Relaxed structures: P63/mmc BN(0001) on P63/mmc MoS2(0001)

7 cells of BN(0001) on 4 of MoS2(0001), with [1-540] along [11-20]; the film is strained by −4.1% and −4.1% in the plane and −2.1% along its normal. The learned potential PET-MAD placed the film on the substrate, for up to three pairs of terminations. DFT then relaxed up to 6 Å on each side of the interface, with the rest of the substrate held and the rest of the film rigid, and the same atoms of each slab alone.

The strained slab of P63/mmc BN(0001) alone (42 B and 42 N atoms), relaxed in r2SCAN+rVV10:
84
Lattice="6.3495 0 0 -3.1748 5.4989 0 0 0 30.24" pbc="T T F"
B -0.105 0.502 7.037
N 4.884 0.763 6.991
B 4.431 2.073 7.03
N -1.011 3.121 7.006
B -1.465 4.43 7.05
N 3.524 4.691 7.037
B 2.163 1.288 7.11
N 0.802 1.549 7.093
N 3.072 2.335 7.108
B 0.349 2.859 7.078
B 2.617 3.644 7.091
N 1.256 3.907 7.115
B 0.803 5.215 7.065
N -0.558 5.477 7.087
N -0.103 0.516 10.33
B 4.886 0.777 10.335
B 0.805 1.563 10.341
N 4.433 2.087 10.33
B 3.072 2.348 10.345
N 0.351 2.872 10.344
B -1.009 3.134 10.333
B 1.258 3.919 10.346
N -1.463 4.443 10.328
B 3.526 4.705 10.335
N 0.805 5.229 10.342
B -0.556 5.491 10.339
N 2.165 1.301 10.351
N 2.619 3.658 10.35
N 2.65 0.008 13.587
B -0.071 0.532 13.587
N 4.918 0.793 13.587
B 2.196 1.317 13.587
N 0.836 1.579 13.587
B 4.464 2.103 13.587
N 3.104 2.364 13.587
B 0.382 2.888 13.587
N -0.978 3.15 13.587
B 2.65 3.674 13.587
N 1.289 3.935 13.587
B -1.432 4.459 13.587
N 3.557 4.721 13.587
B 0.836 5.245 13.587
B 2.65 0.006 16.756
N -0.071 0.529 16.756
B 4.918 0.791 16.756
N 2.197 1.315 16.756
B 0.836 1.577 16.756
N 4.465 2.1 16.756
B 3.104 2.362 16.756
N 0.383 2.886 16.756
B -0.978 3.148 16.756
N 2.65 3.672 16.756
B 1.29 3.934 16.756
N -1.431 4.457 16.756
B 3.557 4.719 16.756
N 0.836 5.243 16.756
B -0.078 0.505 19.998
N 4.91 0.767 19.999
B 2.189 1.291 19.998
N 0.829 1.553 19.999
B 4.457 2.076 19.998
N 3.096 2.338 19.999
B 0.375 2.862 19.998
N -0.986 3.124 19.999
B 2.643 3.648 19.998
N 1.282 3.909 19.999
B -1.439 4.433 19.998
N 3.55 4.695 19.999
B 0.829 5.219 19.998
N -0.532 5.481 19.999
B 2.65 0.014 23.259
N -0.071 0.537 23.253
B 4.918 0.799 23.259
N 2.197 1.323 23.253
B 0.836 1.585 23.259
N 4.464 2.108 23.253
B 3.104 2.37 23.259
N 0.382 2.894 23.253
B -0.978 3.156 23.259
N 2.65 3.68 23.253
B 1.289 3.942 23.259
N -1.432 4.465 23.253
B 3.557 4.727 23.259
N 0.836 5.251 23.253
